Relaxed surfaces of ThY4GaS4 (I4/m)

Miller indices refer to the conventional cell with roughly a = 8.8 Å, c = 5.6 Å. A slab's termination, or an adsorbate's site, needn't be the most stable one. Unless it was free, the lattice is the bulk crystal's, which may come from another functional.

A (001) slab (4 Ga, 16 S, 4 Th and 16 Y atoms), relaxed in PBEsol:
40
Lattice="8.8193 0 0 0 8.8193 0 0 0 24.0168" pbc="T T F"
Ga 4.41 4.41 7.541
Th 0 0 7.838
S 6.15 0.885 7.758
S 0.885 2.67 7.758
S 7.935 6.15 7.758
S 2.67 7.935 7.758
Y 3.525 1.741 8.007
Y 7.079 3.525 8.007
Y 1.741 5.295 8.007
Y 5.295 7.079 8.007
Th 4.41 4.41 10.522
Ga 0 0 10.618
Y 6.136 0.91 10.632
Y 0.91 2.683 10.632
Y 7.91 6.136 10.632
Y 2.683 7.91 10.632
S 3.513 1.714 10.652
S 7.105 3.513 10.652
S 1.714 5.306 10.652
S 5.306 7.105 10.652
S 6.124 0.896 13.365
Y 3.5 1.726 13.385
S 0.896 2.696 13.365
Y 7.093 3.5 13.385
Ga 4.41 4.41 13.398
Y 1.726 5.319 13.385
S 7.923 6.124 13.365
Y 5.319 7.093 13.385
S 2.696 7.923 13.365
Th 0 0 13.495
Y 6.15 0.885 16.01
Y 0.885 2.669 16.01
Y 7.934 6.15 16.01
Y 2.669 7.934 16.01
Th 4.41 4.41 16.178
S 3.525 1.74 16.259
S 7.079 3.525 16.259
S 1.74 5.294 16.259
S 5.294 7.079 16.259
Ga 0 0 16.475

A (310) slab (4 Ga, 16 S, 4 Th and 16 Y atoms), relaxed in PBEsol:
40
Lattice="5.5978 0 0 2.7989 13.9446 0 0 0 24.0771" pbc="T T F"
Ga 5.598 5.555 7.59
S 2.799 13.901 7.685
S 2.799 2.747 7.845
S 2.799 8.451 7.759
S 5.598 11.166 7.771
Th 2.799 5.581 7.898
Y 5.598 8.43 8.003
Y 5.598 13.939 7.978
Y 5.598 2.693 8.115
Y 2.799 11.179 8.091
S 2.799 5.58 10.629
Y 5.598 5.59 10.627
Y 2.799 8.364 10.552
S 5.598 8.365 10.606
Ga 2.799 0.002 10.693
Y 2.799 2.833 10.699
S 5.598 2.849 10.746
S 2.799 11.096 10.697
Y 5.598 11.109 10.67
Th 2.799 13.937 10.667
S 5.598 5.518 13.331
S 2.799 2.787 13.448
Y 5.598 2.777 13.45
Y 2.799 5.534 13.378
Ga 2.799 8.365 13.384
Th 5.598 8.374 13.41
Y 2.799 11.203 13.407
S 5.598 11.215 13.38
S 0 0.001 13.471
Y 2.799 0.003 13.525
Y 5.598 5.673 15.962
Y 5.598 11.133 15.986
Y 2.799 8.372 16.099
Y 2.799 13.881 16.074
Th 2.799 2.785 16.18
S 2.799 5.62 16.232
S 2.799 11.145 16.306
S 5.598 13.861 16.318
S 5.598 8.41 16.392
Ga 5.598 2.812 16.487

A (110) slab (3 Ga, 12 S, 3 Th and 12 Y atoms), relaxed in PBEsol:
30
Lattice="5.5978 0 0 2.7989 6.2362 0 0 0 33.1701" pbc="T T F"
S 5.598 1.397 7.74
Y 2.799 1.447 8.015
S 2.799 3.781 9.077
Y 5.598 3.629 9.265
Ga 2.799 0.003 10.308
Th 5.598 0.029 10.313
Y 2.799 2.537 11.627
S 5.598 2.542 11.675
S 2.799 4.988 12.865
Y 5.598 4.994 12.886
Y 5.598 1.269 14.05
S 2.799 1.26 14.059
Y 2.799 3.713 15.288
S 5.598 3.698 15.33
Ga 0 0 16.585
Th 2.799 0 16.585
S 2.799 2.538 17.84
Y 5.598 2.523 17.882
Y 2.799 4.967 19.121
S 5.598 4.976 19.111
Y 2.799 1.243 20.284
S 5.598 1.248 20.305
S 2.799 3.695 21.495
Y 5.598 3.699 21.543
Th 2.799 6.207 22.857
Ga 5.598 6.233 22.862
Y 2.799 2.607 23.905
S 5.598 2.456 24.093
Y 5.598 4.789 25.155
S 2.799 4.839 25.43

A (100) slab (3 Ga, 12 S, 3 Th and 12 Y atoms), relaxed in PBEsol with the first 10 atoms held:
30
Lattice="5.5978 0 0 0 8.8193 0 0 0 28.0342" pbc="T T F"
Y 0 7.1 12.236
S 2.799 7.096 12.22
Ga 0 4.41 13.124
Th 2.799 4.41 13.124
Y 0 1.719 14.013
S 2.799 1.724 14.029
S 0 7.915 14.848
Y 2.799 7.931 14.844
Y 0 5.298 15.815
S 2.799 5.314 15.81
S 0 2.652 7.799
Y 2.799 2.636 8.029
Ga 2.799 8.732 8.534
Th 0 0.01 8.783
S 0 6.162 9.569
Y 2.799 6.154 9.768
Y 0 3.568 10.398
S 2.799 3.509 10.475
S 0 0.905 11.377
Y 2.799 0.897 11.373
S 0 2.662 16.561
Y 2.799 2.684 16.622
Ga 2.799 0.01 17.588
Th 0 8.814 17.596
Y 2.799 6.095 18.283
S 0 6.143 18.496
Y 0 3.506 19.039
S 2.799 3.655 19.334
Y 2.799 1.183 20.042
S 0 1.106 20.301
